Relaxed surfaces of CsTlTe2 (C2/c)

Miller indices refer to the conventional cell with roughly a = 12.5 Å, b = 12.5 Å, c = 18.3 Å, beta = 99.8°. A slab's termination, or an adsorbate's site, needn't be the most stable one. Unless it was free, the lattice is the bulk crystal's, which may come from another functional.

A (11-2) slab (24 Cs, 48 Te and 24 Tl atoms), relaxed in r2SCAN+rVV10 with the first 18 atoms held:
96
Lattice="8.8555 0 0 -2.5949 23.446 0 0 0 36.7334" pbc="T T F"
Te 6.402 9.673 17.689
Te -0.378 5.558 17.769
Te 2.083 9.647 17.782
Tl 4.278 19.007 17.801
Te 4.426 5.444 17.872
Tl 1.997 15.316 17.929
Tl 6.462 15.213 18.004
Cs 6.535 2.125 18.093
Te 4.421 21.837 18.212
Te 1.84 1.609 18.521
Cs -0.274 21.321 18.641
Tl -0.202 8.233 18.729
Tl 4.264 8.13 18.805
Tl 1.982 4.439 18.932
Te 1.834 18.002 18.862
Te -0.142 13.773 19.044
Te 4.177 13.799 18.951
Te 6.639 17.888 18.964
Cs 4.76 8.529 7.672
Te 1.332 9.278 8.307
Cs 1.492 13.07 8.346
Te 5.11 12.402 8.411
Te 7.555 10.704 8.61
Tl -0.505 21.856 9.069
Cs -0.34 6.317 9.643
Te 6.327 3.847 10.997
Te 2.08 3.925 11.007
Tl 2.211 9.578 11.036
Te 5.984 23.153 11.005
Tl 4.489 13.199 11.065
Te -0.617 19.389 11.209
Cs 4.08 19.789 11.174
Te 4.288 16.05 11.318
Te 1.703 22.983 11.261
Te 4.598 7.991 11.417
Tl 6.831 9.849 11.362
Cs -0.443 15.584 11.818
Tl -0.193 2.441 11.861
Tl 4.174 2.283 11.994
Te 1.98 12.234 12.04
Tl -0.69 21.914 12.471
Te 0.103 8.452 12.732
Te 6.584 12.288 12.732
Tl 4.225 16.242 14.193
Cs 6.381 6.114 14.45
Cs 3.943 22.844 14.461
Cs 2.107 5.793 14.629
Te 8.43 2.817 14.717
Te 4.371 2.586 14.851
Te 4.4 18.993 14.923
Te 1.791 15.056 15.072
Te 6.594 14.949 15.164
Te -1.104 22.136 15.213
Cs -0.32 18.365 15.33
Cs 4.1 11.945 15.499
Cs -0.055 11.657 15.557
Tl 1.897 1.501 15.663
Tl 4.363 21.945 21.071
Cs 2.161 11.501 21.234
Cs 6.316 11.789 21.176
Cs 6.581 5.081 21.403
Te 7.364 1.31 21.52
Te -0.333 8.497 21.569
Te 4.47 8.39 21.661
Te 1.86 4.453 21.811
Te 1.89 20.86 21.882
Te -2.169 20.629 22.016
Cs 4.153 17.653 22.105
Cs 2.317 0.602 22.272
Cs -0.121 17.332 22.284
Tl 2.036 7.204 22.541
Te -0.324 11.158 24.001
Te 6.157 14.994 24.002
Tl 6.95 1.532 24.262
Te 4.281 11.212 24.694
Tl 2.087 21.163 24.74
Cs 6.704 7.862 24.916
Tl 6.453 21.005 24.872
Te 1.662 15.455 25.316
Te 1.973 7.396 25.415
Tl -0.57 13.597 25.372
Te 4.558 0.463 25.472
Te 6.877 4.057 25.524
Cs 2.18 3.657 25.559
Te 0.277 0.293 25.728
Tl 1.772 10.247 25.668
Tl 4.05 13.868 25.698
Te 4.181 19.521 25.726
Te -0.066 19.599 25.736
Cs 6.6 17.129 27.091
Tl 6.766 1.59 27.665
Te -1.294 12.742 28.124
Te 1.15 11.044 28.323
Cs 4.769 10.376 28.387
Te 4.928 14.168 28.427
Cs 1.501 14.917 29.062

A (110) slab (16 Cs, 32 Te and 16 Tl atoms), relaxed in r2SCAN+rVV10:
64
Lattice="8.8555 0 0 -2.6015 18.1149 0 0 0 33.4125" pbc="T T F"
Te 6.622 14.227 8.24
Te 1.802 14.486 8.335
Te 1.929 2.273 8.76
Cs 6.774 2.688 9.04
Tl 4.283 15.441 9.106
Cs 2.068 7.796 10.459
Tl 6.456 12.639 10.591
Tl 1.969 12.804 10.621
Cs -0.342 16.89 10.593
Cs 6.377 8.089 10.839
Te -0.142 10.888 10.776
Te 4.148 10.974 10.832
Te 4.479 17.531 10.98
Tl 1.973 3.357 11.27
Te 4.393 4.945 11.531
Te -0.346 5.126 11.539
Te 6.675 14.039 13.064
Te 1.841 14.221 13.096
Tl 4.308 15.589 13.148
Te 1.686 1.493 13.432
Cs 6.54 2.406 13.613
Tl 4.245 6.197 14.103
Tl -0.2 6.33 14.131
Te 2.076 8.063 14.352
Te 6.395 8.074 14.636
Cs -0.134 11.174 14.841
Cs 4.209 11.43 14.876
Cs -0.237 16.454 15.336
Te 4.522 17.197 15.478
Tl 1.934 2.918 15.866
Te 4.344 4.377 16.281
Te -0.367 4.55 16.326
Te 6.621 13.565 17.086
Te 1.91 13.738 17.132
Tl 4.32 15.197 17.546
Te 1.732 0.918 17.934
Cs 6.491 1.661 18.077
Cs 2.045 6.685 18.536
Cs 6.388 6.941 18.571
Te -0.141 10.041 18.776
Te 4.178 10.052 19.06
Tl 6.454 11.785 19.281
Tl 2.009 11.918 19.31
Cs -0.286 15.708 19.8
Te 4.568 16.622 19.981
Tl 1.946 2.526 20.264
Te 4.413 3.894 20.317
Te -0.421 4.076 20.349
Te 6.6 12.989 21.873
Te 1.861 13.17 21.882
Tl 4.281 14.758 22.142
Te 1.775 0.584 22.433
Te 2.106 7.141 22.581
Te 6.396 7.227 22.637
Cs -0.123 10.026 22.574
Cs 6.596 1.225 22.819
Tl 4.285 5.311 22.792
Tl -0.202 5.476 22.821
Cs 4.186 10.319 22.954
Tl 1.971 2.673 24.307
Cs -0.52 15.427 24.372
Te 4.325 15.842 24.653
Te 4.452 3.629 25.078
Te -0.368 3.888 25.172

A (110) slab (24 Cs, 48 Te and 24 Tl atoms), relaxed in r2SCAN+rVV10:
96
Lattice="8.8555 0 0 -2.6015 18.1149 0 0 0 42.1763" pbc="T T F"
Te 6.646 14.275 8.185
Te 1.818 14.543 8.285
Te 1.944 2.335 8.781
Cs 6.776 2.742 9.054
Tl 4.305 15.48 9.058
Cs 2.077 7.799 10.524
Tl 6.473 12.673 10.528
Tl 1.984 12.835 10.555
Cs -0.322 16.922 10.569
Te -0.127 10.915 10.716
Te 4.163 10.995 10.675
Te 4.508 17.559 10.949
Cs 6.386 8.117 10.968
Tl 1.983 3.376 11.309
Te 4.407 4.953 11.592
Te -0.343 5.131 11.599
Te 6.682 14.04 13.016
Te 1.853 14.229 13.039
Tl 4.32 15.601 13.099
Te 1.705 1.482 13.444
Cs 6.546 2.382 13.628
Tl 4.266 6.167 14.181
Tl -0.199 6.306 14.204
Te 2.088 8.02 14.446
Cs 4.211 11.424 14.749
Te 6.404 8.036 14.773
Cs -0.123 11.125 14.82
Cs -0.234 16.439 15.331
Te 4.498 17.165 15.47
Tl 1.941 2.865 15.905
Te 4.358 4.315 16.335
Te -0.361 4.495 16.379
Te 6.646 13.495 17.005
Te 1.87 13.656 17.064
Tl 4.305 15.067 17.427
Te 1.788 0.888 17.988
Cs 6.525 1.639 18.127
Cs 2.059 6.682 18.5
Te 4.19 9.947 18.636
Cs 6.405 6.892 18.719
Te -0.14 9.879 18.899
Tl 6.443 11.62 19.141
Tl 2.037 11.73 19.169
Cs -0.306 15.52 19.757
Te 4.519 16.444 19.908
Tl 1.974 2.484 20.345
Te 4.369 4.002 20.388
Te -0.324 4.171 20.397
Te 6.581 12.673 21.779
Te 1.889 12.842 21.789
Tl 4.284 14.36 21.832
Te 1.738 0.399 22.269
Cs 6.563 1.324 22.419
Tl 4.22 5.114 23.007
Tl -0.186 5.224 23.036
Te 6.397 6.964 23.277
Te 2.067 6.897 23.54
Cs -0.147 9.952 23.457
Cs 4.198 10.162 23.677
Cs -0.268 15.205 24.049
Te 4.47 15.955 24.188
Tl 1.952 1.776 24.749
Te 4.388 3.187 25.112
Te -0.388 3.349 25.171
Te 6.619 12.349 25.797
Te 1.9 12.529 25.841
Tl 4.317 13.979 26.271
Te -0.842 17.793 26.706
Cs 6.492 0.404 26.845
Cs 2.046 5.42 27.427
Cs 6.38 5.718 27.357
Te -0.147 8.807 27.404
Te 4.169 8.823 27.73
Tl 6.457 10.538 27.973
Tl 1.991 10.677 27.995
Cs -0.289 14.462 28.548
Te 4.552 15.361 28.732
Tl 1.938 1.242 29.077
Te 4.404 2.614 29.137
Te 8.431 2.803 29.16
Te 6.601 11.713 30.578
Te 1.85 11.891 30.584
Tl 4.274 13.468 30.867
Cs -0.129 8.727 31.209
Te -0.852 17.399 31.228
Te 2.094 5.849 31.501
Te 6.385 5.928 31.46
Tl 4.274 4.009 31.621
Tl -0.215 4.171 31.649
Cs 3.978 18.037 31.607
Cs 4.181 9.045 31.652
Tl 1.952 1.363 33.118
Cs -0.519 14.102 33.123
Te 4.313 14.508 33.396
Te 4.439 2.301 33.892
Te 8.467 2.569 33.991

A (131) slab (40 Cs, 80 Te and 40 Tl atoms), relaxed in r2SCAN+rVV10 with the first 34 atoms held:
160
Lattice="19.1641 0 0 -4.5792 19.2678 0 0 0 35.6092" pbc="T T F"
Cs 7.625 11.749 15.805
Cs 5.759 3.161 15.997
Te -0.791 19.08 16.217
Te 17.776 5.589 16.414
Te 4.062 12.808 16.409
Te -3.607 15.34 16.366
Te 1.294 9.231 16.53
Tl 1.607 14.256 16.685
Tl 12.767 7.93 16.895
Tl 10.35 17.524 16.896
Tl 10.226 4.325 16.962
Cs 14.63 3.414 17.232
Cs 12.614 13.126 17.218
Te 7.924 5.965 17.318
Te 10.654 9.768 17.408
Te 8.172 19.179 17.688
Cs 4.095 6.769 17.763
Cs 6.4 15.595 17.846
Te 2.322 3.185 17.921
Te -0.159 12.596 18.201
Te 2.57 16.4 18.291
Cs -2.12 9.238 18.391
Cs -4.135 18.95 18.377
Tl 0.268 18.039 18.647
Tl 0.144 4.84 18.713
Tl -2.273 14.434 18.715
Tl 8.887 8.108 18.924
Te 9.2 13.133 19.079
Te 14.101 7.024 19.243
Te 6.433 9.556 19.2
Te 11.883 16.775 19.195
Te 11.286 3.285 19.392
Cs 4.735 19.203 19.612
Cs 2.869 10.616 19.804
Cs 8.156 14.272 8.298
Tl 11.597 8.836 8.454
Te 4.391 2.882 8.569
Te 0.544 10.609 8.606
Te 5.246 16.692 8.701
Te 2.326 12.669 8.796
Te 2.362 1.127 9.047
Tl 12.957 11.705 9.316
Te 9.224 10.563 9.386
Tl 3.345 18.384 9.631
Cs 16.169 9.004 9.7
Te 11.707 14.373 9.8
Cs 13.686 18.438 9.884
Te 13.713 6.035 10.142
Te 3.574 7.445 10.232
Te 0.966 17.037 10.219
Tl 14.396 2.879 10.499
Cs -0.815 13.759 10.567
Cs 11.716 0.011 10.668
Cs 5.552 10.612 10.693
Te 8.268 1.545 10.937
Cs 1.384 4.421 10.862
Tl 1.458 9.245 10.968
Tl 5.709 2.985 11.131
Tl -1.029 18.802 11.168
Tl 10.089 12.481 11.269
Te 12.33 8.052 11.473
Te 10.395 17.557 11.517
Te 15.143 12.08 11.646
Te 17.211 2.462 11.668
Cs 3.923 14.851 11.858
Cs 10.573 4.421 11.969
Te 7.577 13.687 12.06
Te -0.614 7.834 12.423
Te 2.216 11.644 12.396
Te -3.01 17.166 12.424
Te 6.854 5.164 12.578
Tl 4.509 6.821 12.821
Te 4.082 1.612 13.01
Tl 13.571 10.27 13.086
Tl 15.65 0.546 13.159
Tl 8.585 16.095 13.226
Cs 12.987 15.082 13.334
Cs 15.496 5.842 13.493
Te 13.4 2.29 13.62
Te 11.055 11.458 13.767
Te 6.142 17.449 13.885
Cs 9.207 7.988 14.141
Te 0.622 14.98 14.102
Cs 2.392 18.468 14.058
Te 2.752 5.184 14.405
Cs -1.2 11.472 14.441
Te 5.486 8.91 14.499
Cs 0.575 2.013 14.573
Tl 3.153 10.575 14.819
Tl 0.615 7.006 14.894
Tl -1.554 16.643 14.882
Tl 11.635 0.568 15.148
Te 12.101 5.684 15.263
Te 9.272 2.123 15.381
Te 14.849 9.303 15.419
Te 12.401 18.932 15.499
Te 9.709 15.076 15.614
Te 0.785 7.288 19.995
Te 17.258 3.432 20.11
Te 5.802 0.973 20.229
Te 14.81 13.061 20.19
Te -1.606 16.68 20.346
Tl 3.439 2.529 20.461
Tl 12.048 5.721 20.727
Tl 9.88 15.358 20.715
Tl 7.342 11.789 20.79
Cs 14.499 1.083 21.037
Te 5.008 13.454 21.11
Cs 11.694 10.892 21.169
Te 7.743 17.18 21.204
Te 9.872 7.384 21.507
Cs 1.288 14.376 21.468
Cs 8.102 3.896 21.551
Te 4.352 4.915 21.724
Te -0.561 10.907 21.843
Te 1.674 0.806 21.989
Cs 14.163 16.522 22.116
Cs 16.671 7.282 22.275
Tl -0.576 2.551 22.45
Tl 1.91 6.27 22.383
Tl 16.088 12.094 22.523
Te 10.992 1.484 22.599
Tl 5.986 15.543 22.788
Te 3.641 17.2 23.031
Te 13.505 5.198 23.185
Te 8.278 10.72 23.214
Te 11.108 14.53 23.186
Te 2.917 8.677 23.549
Cs -0.078 17.943 23.64
Cs 6.572 7.513 23.752
Te 17.027 0.634 23.941
Te 14.516 10.284 23.963
Te 0.099 4.807 24.092
Te -1.836 14.312 24.137
Tl 0.405 9.883 24.34
Tl 11.523 3.563 24.441
Tl 9.365 0.111 24.478
Tl 9.037 13.119 24.641
Te 6.806 1.551 24.672
Cs 9.11 17.943 24.747
Cs 3.358 3.086 24.941
Cs 4.942 11.753 24.916
Cs 11.309 8.605 25.042
Tl 0.677 0.217 25.11
Te 9.529 5.327 25.391
Te 6.92 14.919 25.377
Te -3.218 16.329 25.467
Cs 15.972 3.926 25.725
Te -1.213 7.991 25.809
Cs 13.489 13.36 25.909
Tl 7.149 3.981 25.978
Te 1.27 11.801 26.223
Tl -2.463 10.659 26.294
Te 12.712 1.97 26.562
Te 8.168 9.695 26.813
Te 5.249 5.672 26.908
Te 10.683 0.214 27.04
Te 9.95 11.755 27.004
Tl -1.103 13.528 27.155
Cs 2.338 8.092 27.311

A (13-1) slab (40 Cs, 80 Te and 40 Tl atoms), relaxed in r2SCAN+rVV10 with the first 38 atoms held:
160
Lattice="19.8045 0 0 8.3938 18.1442 0 0 0 35.5987" pbc="T T F"
Te 19.219 13.719 15.585
Cs 18.247 2.099 15.66
Tl 13.971 12.417 15.672
Tl 6.306 6.338 16.015
Cs 21.835 16.655 16.027
Te 20.863 5.036 16.102
Tl 17.032 15.444 16.232
Tl 26.925 15.564 16.175
Cs 11.945 16.403 16.159
Te 11.123 4.942 16.49
Cs 14.166 7.416 16.704
Te 11.995 10.669 16.784
Te 4.444 8.313 16.871
Cs 22.021 11.367 16.914
Te 24.648 14.299 17.325
Tl 10.04 12.592 17.623
Te 4.046 1.828 17.749
Te 14.919 14.2 17.68
Te 14.046 1.76 17.833
Te 8.311 17.537 17.85
Te 18.115 17.605 17.766
Te 17.242 5.165 17.919
Tl 22.121 6.773 17.976
Te 7.513 5.066 18.274
Cs 10.14 7.998 18.684
Te 7.913 11.052 18.727
Te 20.166 8.696 18.815
Cs 17.995 11.949 18.894
Te 21.038 14.423 19.109
Cs 20.216 2.962 19.44
Tl 5.236 3.801 19.424
Tl 15.129 3.921 19.367
Te 11.298 14.329 19.497
Cs 10.326 2.71 19.572
Tl 6.05 13.027 19.584
Tl 18.19 6.948 19.927
Cs 13.914 17.266 19.939
Te 12.942 5.646 20.014
Tl 21.633 4.338 7.583
Te 18.646 2.902 8.429
Cs 7.484 15.548 8.485
Cs 16.683 16.204 8.525
Te 8.165 9.777 8.796
Te 20.554 6.98 8.937
Te 8.249 1.842 9.137
Tl 23.84 13.27 9.064
Te 10.726 0.695 9.362
Te 10.599 11.012 9.373
Te 20.947 12.935 9.428
Cs 18.606 10.003 9.486
Cs 10.866 6.847 9.623
Te 23.878 16.178 9.914
Te 13.456 4.056 9.999
Tl 12.826 13.103 9.959
Te 19.546 0.918 10.075
Te 13.289 16.082 10.093
Te 3.562 3.796 10.202
Tl 18.647 5.379 10.156
Tl 6.241 11.334 10.184
Te 16.454 7.214 10.851
Cs 6.31 6.672 11.013
Te 16.926 13.2 11.189
Tl 11.474 2.595 11.392
Cs 16.047 1.673 11.523
Te 24.081 9.871 11.575
Tl 1.511 2.648 11.674
Te 7.478 13.351 11.713
Te 8.981 4.017 11.8
Cs 14.454 10.218 11.793
Tl 21.917 11.8 11.836
Cs 5.692 1.274 11.937
Cs 20.004 15.798 12.003
Tl 14.343 5.745 12.09
Tl 14.941 15.051 12.24
Cs 9.908 16.188 12.179
Tl 24.917 15 12.274
Cs 22.077 6.704 12.603
Te 19.158 4.23 12.703
Te 12.331 7.53 13.089
Te 20.014 10.118 13.131
Cs 10.154 10.712 13.205
Te 12.748 13.599 13.373
Tl 17.957 12.064 13.668
Te 12.029 1.21 13.814
Te 22.913 13.642 13.784
Tl 10.138 5.72 13.852
Te 16.3 16.913 13.856
Te 26.075 17.052 13.854
Te 2.142 1.107 14.024
Te 5.336 4.541 14.021
Te 15.471 4.409 14.364
Te 8.231 7.854 14.557
Cs 18.056 7.306 14.685
Cs 6.164 11.311 14.976
Te 16.062 10.522 15.182
Te 9.17 13.841 15.193
Cs 8.352 2.344 15.448
Tl 13.161 3.214 15.515
Tl 3.244 3.319 15.477
Tl 9.112 16.046 20.121
Tl 19 16.151 20.083
Cs 23.809 17.021 20.151
Te 3.187 5.524 20.406
Te 16.099 8.843 20.417
Cs 6.193 8.054 20.623
Cs 14.105 12.059 20.914
Te 23.93 11.511 21.042
Te 16.69 14.956 21.234
Te 1.821 0.114 21.575
Te 7.021 14.824 21.578
Te 6.086 2.313 21.745
Te 15.861 2.452 21.743
Tl 22.023 13.645 21.747
Te 11.738 0.011 21.785
Te 9.248 5.723 21.815
Tl 14.204 7.301 21.93
Te 19.413 5.766 22.225
Cs 22.007 8.653 22.394
Te 12.147 9.246 22.468
Te 19.83 11.835 22.51
Te 13.003 15.135 22.895
Cs 10.084 12.661 22.996
Tl 7.244 4.365 23.325
Cs 2.449 3.176 23.42
Tl 17.22 4.314 23.358
Tl 17.818 13.62 23.509
Cs 12.157 3.567 23.596
Cs 26.469 18.091 23.661
Tl 10.244 7.565 23.763
Cs 17.707 9.147 23.806
Te 23.18 15.348 23.799
Te 4.879 6.014 23.886
Tl 10.846 16.717 23.925
Te 8.08 9.494 24.024
Cs 16.114 17.692 24.076
Tl 20.687 16.77 24.207
Te 15.234 6.165 24.41
Cs 6.046 12.693 24.585
Te 15.707 12.151 24.748
Tl 6.115 8.031 25.414
Tl 13.514 13.986 25.443
Te 8.794 15.569 25.397
Te 4.221 0.303 25.523
Te 18.872 3.283 25.505
Tl 19.335 6.262 25.64
Te 18.705 15.309 25.6
Te 8.283 3.187 25.685
Cs 21.295 12.518 25.976
Cs 13.555 9.362 26.113
Te 13.041 0.526 26.237
Te 11.214 6.43 26.171
Te 21.562 8.353 26.226
Tl 8.321 6.095 26.535
Te 23.912 17.523 26.462
Te 11.607 12.385 26.662
Te 23.996 9.588 26.803
Cs 15.478 3.161 27.074
Cs 4.872 3.817 27.114
Te 13.515 16.462 27.17
Tl 10.528 15.027 28.015

A (011) slab (24 Cs, 48 Te and 24 Tl atoms), relaxed in r2SCAN+rVV10 with the first 52 atoms held:
96
Lattice="12.5259 0 0 -3.6784 21.8671 0 0 0 33.2792" pbc="T T F"
Tl 8.154 21.118 12.481
Te 6.542 18.754 12.551
Te -0.71 15.617 12.952
Tl 10.068 13.382 13.199
Te 5.343 11.368 13.323
Cs 0.43 19.37 13.31
Cs 7.084 3.518 13.591
Te 1.129 4.086 13.808
Te -0.92 11.047 13.783
Tl 3.73 9.122 14.002
Tl 2.533 1.632 14.144
Te 5.134 6.669 14.338
Te 3.504 21.575 14.363
Cs -0.821 7.237 14.556
Cs 2.155 13.252 14.837
Te -2.759 21.253 14.824
Tl 5.043 19.24 14.947
Te 3.295 17.004 15.194
Te 8.569 13.868 15.595
Tl 6.957 11.503 15.666
Cs -2.661 17.404 15.653
Te 8.745 9.3 16.017
Cs 10.257 1.456 16.071
Te 1.942 9.55 16.192
Te 4.145 2.381 16.389
Tl 6.882 7.206 16.523
Tl 1.965 21.831 16.757
Te 8.381 4.789 16.891
Te 6.906 19.486 17.087
Cs 2.269 5.713 17.208
Te 0.103 19.737 17.262
Cs -1.018 11.633 17.626
Tl 1.891 17.533 17.614
Te 0.279 15.169 17.684
Te 5.553 12.033 18.085
Tl 3.805 9.797 18.332
Cs 6.693 15.785 18.442
Te -0.92 7.783 18.455
Cs -2.857 21.8 18.723
Te 7.392 0.501 18.941
Te 5.343 7.462 18.916
Tl 9.993 5.537 19.135
Tl 5.117 19.915 19.277
Te 11.397 3.084 19.471
Te -2.759 17.99 19.496
Cs 5.442 3.652 19.689
Cs 8.418 9.667 19.97
Te 3.504 17.669 19.957
Tl -1.22 15.655 20.08
Te 9.558 13.419 20.327
Te 2.306 10.283 20.728
Tl 0.694 7.919 20.798
Te -0.652 15.199 8.228
Cs -0.322 6.945 9.043
Te -1.2 10.409 9.246
Te 0.775 3.429 9.252
Tl -1.97 13.071 9.328
Te -2.738 20.551 10.17
Tl 2.022 1.214 10.324
Cs 9.23 16.868 10.383
Cs 3.955 20.844 10.503
Tl 1.055 15.314 10.62
Te 2.782 17.451 10.745
Te 2.553 12.89 10.869
Te 8.239 13.165 10.95
Cs 3.718 5.084 11.178
Tl 0.689 10.872 11.406
Te 9.74 5.77 11.582
Tl 11.658 3.757 11.736
Te 1.959 8.334 11.845
Te 4.377 1.252 11.857
Cs 8.446 9.378 12.047
Te 10.07 1.438 12.137
Cs 5.293 15.149 12.524
Cs 3.554 13.888 20.755
Te 2.456 5.732 21.142
Cs 0.401 19.659 21.232
Te 8.149 5.918 21.423
Te 6.889 20.703 21.434
Tl 0.868 3.413 21.543
Te 2.786 1.4 21.697
Tl 8.159 18.165 21.873
Cs 8.808 2.086 22.102
Te 0.609 15.872 22.329
Te 6.295 16.147 22.41
Te 6.066 11.586 22.534
Tl 7.793 13.723 22.659
Cs 4.892 8.192 22.777
Cs -0.382 12.169 22.896
Tl 10.504 5.956 22.955
Te -0.94 8.486 23.109
Te 11.751 3.741 24.027
Tl -1.708 15.966 23.951
Te -2.478 18.628 24.033
Cs 0.322 0.224 24.236
Te 9.5 13.838 25.051

A (101) slab (24 Cs, 48 Te and 24 Tl atoms), relaxed in r2SCAN+rVV10 with the first 48 atoms held:
96
Lattice="12.5213 0 0 0 24.1654 0 0 0 31.5154" pbc="T T F"
Cs 2.461 6.512 12.836
Cs 3.8 18.595 12.836
Te 2.478 2.652 13.337
Tl 7.188 4.453 13.282
Te 3.783 14.735 13.337
Tl 11.593 16.536 13.282
Te 3.652 10.054 13.408
Te 2.608 22.137 13.408
Te 8.738 2.064 13.533
Te 8.869 6.744 13.461
Te 10.044 14.146 13.533
Te 9.913 18.827 13.461
Tl 0.928 0.263 13.587
Tl 5.333 12.345 13.587
Cs 10.06 10.286 14.033
Cs 8.722 22.369 14.033
Cs 11.769 4.185 15.009
Cs 7.013 16.268 15.009
Tl 4.091 2.462 15.676
Tl 2.17 14.545 15.676
Te 5.907 0.258 15.758
Te 11.606 0.258 15.758
Te 5.777 4.781 15.751
Te 0.484 7.818 15.764
Tl 2.17 10.137 15.84
Te 0.354 12.341 15.758
Te 7.176 12.341 15.758
Te 0.484 16.864 15.751
Te 5.777 19.901 15.764
Tl 4.091 22.22 15.84
Cs 7.013 8.414 16.507
Cs 11.769 20.497 16.507
Cs 8.722 2.313 17.482
Cs 10.06 14.395 17.482
Tl 0.928 0.254 17.928
Tl 5.333 12.337 17.928
Te 10.044 10.535 17.983
Te 8.738 22.618 17.983
Te 2.608 2.545 18.107
Te 9.913 5.855 18.055
Te 3.652 14.627 18.107
Te 8.869 17.938 18.055
Tl 11.593 8.146 18.233
Te 3.783 9.947 18.179
Tl 7.188 20.228 18.233
Te 2.478 22.029 18.179
Cs 3.8 6.087 18.679
Cs 2.461 18.169 18.679
Te 8.859 6.875 8.725
Te 9.923 18.958 8.725
Te 8.671 2.058 8.883
Cs 9.83 10.46 8.864
Te 10.111 14.141 8.883
Cs 8.952 22.543 8.864
Tl 7.605 4.535 9.463
Tl 11.177 16.618 9.463
Te 12.214 4.421 11.036
Te 6.568 16.503 11.036
Te 5.303 4.416 11.065
Tl 10.631 6.777 11.125
Cs 6.159 8.2 11.132
Te 0.957 16.499 11.065
Tl 8.151 18.86 11.125
Cs 0.101 20.283 11.132
Tl 10.401 2.276 11.211
Te 12.334 8.976 11.205
Tl 8.381 14.358 11.211
Te 6.448 21.059 11.205
Te 7.021 11.848 11.271
Te 11.761 23.93 11.271
Cs 5.381 0.538 11.84
Cs 0.879 12.621 11.84
Cs 0.879 12.061 19.675
Cs 5.381 24.144 19.675
Te 11.761 0.751 20.244
Te 7.021 12.834 20.244
Te 6.448 3.623 20.311
Tl 8.381 10.323 20.305
Te 12.334 15.706 20.311
Tl 10.401 22.406 20.305
Cs 0.101 4.399 20.384
Tl 8.151 5.822 20.39
Te 0.957 8.183 20.45
Cs 6.159 16.482 20.384
Tl 10.631 17.905 20.39
Te 5.303 20.265 20.45
Te 6.568 8.178 20.479
Te 12.214 20.261 20.479
Tl 11.177 8.064 22.053
Tl 7.605 20.147 22.053
Te 10.111 10.541 22.633
Te 8.671 22.624 22.633
Cs 8.952 2.139 22.652
Cs 9.83 14.222 22.652
Te 9.923 5.724 22.79
Te 8.859 17.807 22.79

A (110) slab (16 Cs, 32 Te and 16 Tl atoms), relaxed in r2SCAN+rVV10 with the first 38 atoms held:
64
Lattice="8.8555 0 0 -2.6015 18.1149 0 0 0 35.2831" pbc="T T F"
Tl 1.972 3.029 12.591
Te 4.43 4.417 12.97
Te -0.4 4.565 13.012
Te 6.654 13.55 13.507
Te 1.824 13.698 13.549
Tl 4.282 15.086 13.928
Te 1.84 0.953 14.565
Cs 6.535 1.616 14.666
Cs 2.056 6.679 15.23
Te -0.145 9.913 15.243
Te 4.174 9.999 15.2
Cs 6.396 6.942 15.298
Tl 6.459 11.646 15.628
Tl 1.993 11.771 15.655
Cs -0.309 15.584 16.283
Te 4.471 16.432 16.432
Tl 1.982 2.525 16.954
Te 4.426 3.986 17.001
Te -0.378 4.138 17.018
Te 6.636 12.706 18.265
Te 1.831 12.858 18.282
Tl 4.275 14.318 18.329
Te 1.787 0.412 18.851
Cs 6.566 1.26 19
Tl 4.264 5.072 19.628
Tl -0.202 5.198 19.655
Te 6.402 6.931 20.041
Cs -0.138 9.902 19.985
Te 2.083 6.845 20.083
Cs 4.201 10.164 20.053
Cs -0.277 15.228 20.617
Te 4.417 15.89 20.718
Tl 1.975 1.758 21.355
Te 4.433 3.145 21.734
Te -0.397 3.293 21.776
Te 6.658 12.279 22.271
Te 1.828 12.427 22.313
Tl 4.286 13.815 22.692
Te 4.523 5.304 8.308
Te -0.382 5.654 8.29
Tl 1.987 4.301 8.761
Te 1.786 1.782 9.989
Cs 6.606 2.45 10.181
Tl 4.309 6.413 10.923
Tl -0.201 6.564 10.984
Te 2.119 8.13 11.567
Te 6.406 8.235 11.58
Cs -0.115 11.048 11.623
Cs 4.199 11.37 11.645
Cs -0.402 16.59 11.789
Te 4.289 16.99 11.865
Te -0.634 17.969 23.418
Cs 6.66 0.253 23.494
Cs 2.058 5.474 23.638
Cs 6.372 5.795 23.661
Te -0.148 8.609 23.703
Te 4.139 8.714 23.716
Tl 6.458 10.28 24.299
Tl 1.948 10.431 24.36
Cs -0.348 14.394 25.102
Te 4.471 15.062 25.294
Tl 4.27 12.542 26.522
Te 6.639 11.19 26.993
Te 1.734 11.54 26.975
